Relaxed structures: Fm-3m TiC(100) on Pnma Sr3SiO(010)

5 cells of TiC(100) on 1 of Sr3SiO(010), with [031] along [100]; the film is strained by +4.1% and +3.9% in the plane and −1.7% along its normal. The learned potential PET-MAD placed the film on the substrate, for up to three pairs of terminations. DFT then relaxed up to 6 Å on each side of the interface, with the rest of the substrate held and the rest of the film rigid, and the same atoms of each slab alone.

The interface (30 C, 10 O, 10 Si, 30 Sr and 30 Ti atoms), relaxed in r2SCAN+rVV10:
110
Lattice="7.1072 0 0 0 7.1204 0 0 0 51.2" pbc="T T F"
O 3.628 3.911 6.688
Sr 5.492 5.003 6.888
Sr 2.027 5.37 6.94
Sr 3.47 2.804 8.729
Sr 7.014 0.597 9
Si 3.832 6.901 9.032
Si 0.224 3.663 9.064
Sr 1.991 5.497 11.144
Sr 5.518 5.107 11.157
O 0.019 0.048 11.472
O 3.568 3.507 11.539
Sr 5.12 1.578 11.816
Sr 1.601 1.992 11.82
Si 3.437 0.025 14.015
Si 6.99 3.535 14.015
Sr 3.598 3.958 14.015
Sr 0.044 6.723 14.015
Sr 5.154 1.602 16.239
Sr 1.6 1.958 16.239
O 0 0 16.529
O 3.554 3.56 16.529
Sr 5.507 5.162 16.82
Sr 1.954 5.519 16.82
Sr 7.063 0.398 19.044
Sr 3.509 3.163 19.044
Si 0.117 3.585 19.044
Si 3.671 7.096 19.044
Sr 5.507 5.162 21.268
Sr 1.954 5.519 21.268
O 0 0 21.558
O 3.554 3.56 21.558
Sr 5.154 1.602 21.848
Sr 1.6 1.958 21.848
Si 3.437 0.025 24.072
Si 6.99 3.535 24.072
Sr 3.598 3.958 24.072
Sr 0.044 6.723 24.072
Sr 5.137 1.622 26.326
Sr 1.655 1.927 26.318
O 3.549 3.527 26.466
O 7.102 0.02 26.64
Sr 5.452 5.104 26.922
Sr 1.935 5.416 26.94
Si 0.231 3.606 28.962
Si 3.81 6.914 28.975
Sr 6.939 0.549 29.092
Sr 3.26 2.679 29.749
Sr 5.603 4.841 31.214
Sr 2.148 5.688 31.246
O 3.554 3.928 31.743
Ti 3.501 3.827 33.716
C 7.058 0.308 33.831
C 5.681 4.59 33.85
C 2.775 6.069 33.84
C 4.213 1.717 33.868
C 1.339 3.174 33.859
Ti 2.078 1.012 33.986
Ti 6.387 2.459 33.975
Ti 0.625 5.306 34.049
Ti 4.913 6.79 33.994
Ti 7.055 0.334 36.04
C 2.075 1.047 35.995
Ti 4.207 1.784 36.007
C 6.34 2.456 35.99
Ti 1.402 3.172 36.014
C 3.508 3.886 35.987
Ti 5.588 4.583 36.01
C 0.666 5.309 36.015
Ti 2.806 5.987 36.008
C 4.919 6.726 35.992
C 7.053 0.324 38.115
Ti 2.091 1.03 38.136
C 4.206 1.743 38.12
Ti 6.348 2.469 38.136
C 1.366 3.179 38.12
Ti 3.501 3.885 38.133
C 5.64 4.59 38.119
Ti 0.652 5.302 38.143
C 2.797 6.028 38.118
Ti 4.916 6.74 38.138
Ti 7.054 0.324 40.257
C 2.083 1.038 40.263
Ti 4.211 1.748 40.257
C 6.347 2.462 40.263
Ti 1.368 3.172 40.257
C 3.504 3.886 40.263
Ti 5.633 4.596 40.257
C 0.661 5.311 40.263
Ti 2.79 6.02 40.257
C 4.926 6.734 40.263
C 7.055 0.326 42.384
Ti 2.081 1.036 42.374
C 4.212 1.75 42.384
Ti 6.345 2.46 42.374
C 1.369 3.175 42.384
Ti 3.502 3.884 42.374
C 5.633 4.599 42.384
Ti 0.659 5.308 42.374
C 2.79 6.023 42.384
Ti 4.923 6.732 42.374
Ti 7.055 0.326 44.422
Ti 4.213 1.75 44.422
Ti 1.37 3.174 44.422
Ti 5.634 4.598 44.422
Ti 2.791 6.022 44.422
C 2.081 1.037 44.511
C 6.345 2.461 44.511
C 3.502 3.885 44.511
C 0.659 5.309 44.511
C 4.923 6.733 44.511

The strained slab of Fm-3m TiC(100) alone (30 C and 30 Ti atoms), relaxed in r2SCAN+rVV10:
60
Lattice="7.1072 0 0 0 7.1204 0 0 0 24" pbc="T T F"
C 7.046 0.322 6.69
C 4.203 1.746 6.69
C 1.36 3.17 6.69
C 5.624 4.594 6.69
C 2.781 6.018 6.69
Ti 2.071 1.034 6.774
Ti 6.335 2.458 6.774
Ti 3.492 3.882 6.774
Ti 0.649 5.306 6.774
Ti 4.914 6.73 6.774
Ti 7.046 0.322 8.819
C 2.071 1.034 8.804
Ti 4.203 1.746 8.819
C 6.335 2.458 8.804
Ti 1.36 3.17 8.819
C 3.492 3.882 8.804
Ti 5.624 4.594 8.819
C 0.649 5.306 8.804
Ti 2.781 6.018 8.819
C 4.914 6.73 8.804
C 7.046 0.321 10.928
Ti 2.071 1.033 10.939
C 4.203 1.745 10.928
Ti 6.335 2.458 10.939
C 1.36 3.169 10.928
Ti 3.492 3.882 10.939
C 5.625 4.593 10.928
Ti 0.65 5.306 10.939
C 2.782 6.017 10.928
Ti 4.914 6.73 10.939
Ti 7.045 0.32 13.063
C 2.073 1.034 13.069
Ti 4.202 1.744 13.063
C 6.338 2.458 13.069
Ti 1.359 3.168 13.063
C 3.495 3.882 13.069
Ti 5.623 4.592 13.063
C 0.652 5.306 13.069
Ti 2.78 6.016 13.063
C 4.916 6.73 13.069
C 7.045 0.322 15.19
Ti 2.071 1.032 15.18
C 4.202 1.746 15.19
Ti 6.336 2.456 15.18
C 1.359 3.17 15.19
Ti 3.493 3.88 15.18
C 5.624 4.595 15.19
Ti 0.65 5.304 15.18
C 2.781 6.019 15.19
Ti 4.914 6.728 15.18
Ti 7.046 0.322 17.229
Ti 4.203 1.746 17.229
Ti 1.36 3.17 17.229
Ti 5.625 4.594 17.229
Ti 2.782 6.018 17.229
C 2.071 1.033 17.317
C 6.336 2.457 17.317
C 3.493 3.881 17.317
C 0.65 5.305 17.317
C 4.914 6.729 17.317
